Relaxed surfaces of VCr2Te3 (P63/mcm)

Miller indices refer to the conventional cell with roughly a = 7.2 Å, c = 6.1 Å. A slab's termination, or an adsorbate's site, needn't be the most stable one. Unless it was free, the lattice is the bulk crystal's, which may come from another functional.

A (11-22) slab (20 Cr, 30 Te and 10 V atoms, net moment 80 μB), relaxed in r2SCAN+rVV10:
60
Lattice="9.5023 0 0 0 12.2616 0 0 0 24.7903" pbc="T T F"
Te 2.236 2.024 7.296
Te 2.197 6.131 7.3
Te 2.236 10.238 7.296
Cr 4.043 4.086 7.68
Cr 4.043 8.175 7.68
Cr 8.94 2.003 7.837
Te 6.084 6.131 7.813
Cr 8.94 10.258 7.837
V 4.139 0 7.862
Te 6.122 2.07 7.879
Te 6.122 10.192 7.879
V 8.947 6.131 7.953
Te 9.223 0 9.705
Te 9.174 4.08 9.693
Te 9.174 8.182 9.693
V 6.348 0 9.948
Cr 6.331 4.114 9.9
Cr 6.331 8.148 9.9
Cr 1.663 2.059 10.022
Cr 1.663 10.203 10.022
V 1.634 6.131 10.092
Te 3.549 0 10.508
Te 3.542 4.088 10.463
Te 3.542 8.174 10.463
Te 6.528 6.131 11.932
Te 6.519 2.057 11.97
Te 6.519 10.205 11.97
V 8.457 0 12.395
Cr 3.706 2.092 12.395
Cr 8.457 4.085 12.395
V 3.706 6.131 12.395
Cr 8.457 8.177 12.395
Cr 3.706 10.169 12.395
Te 0.892 2.057 12.82
Te 0.892 10.205 12.82
Te 0.883 6.131 12.858
Te 3.862 0 14.282
Te 3.869 4.088 14.328
Te 3.869 8.174 14.328
V 5.777 6.131 14.698
V 1.063 0 14.842
Cr 5.748 2.059 14.769
Cr 5.748 10.203 14.769
Cr 1.08 4.114 14.89
Cr 1.08 8.148 14.89
Te 7.691 0 15.085
Te 7.74 4.08 15.097
Te 7.74 8.182 15.097
V 7.966 6.131 16.837
V 3.272 0 16.929
Te 1.289 2.07 16.911
Te 1.289 10.192 16.911
Cr 7.973 2.003 16.953
Te 1.327 6.131 16.977
Cr 7.973 10.258 16.953
Cr 3.368 4.086 17.11
Cr 3.368 8.175 17.11
Te 5.175 2.024 17.494
Te 5.214 6.131 17.491
Te 5.175 10.238 17.494
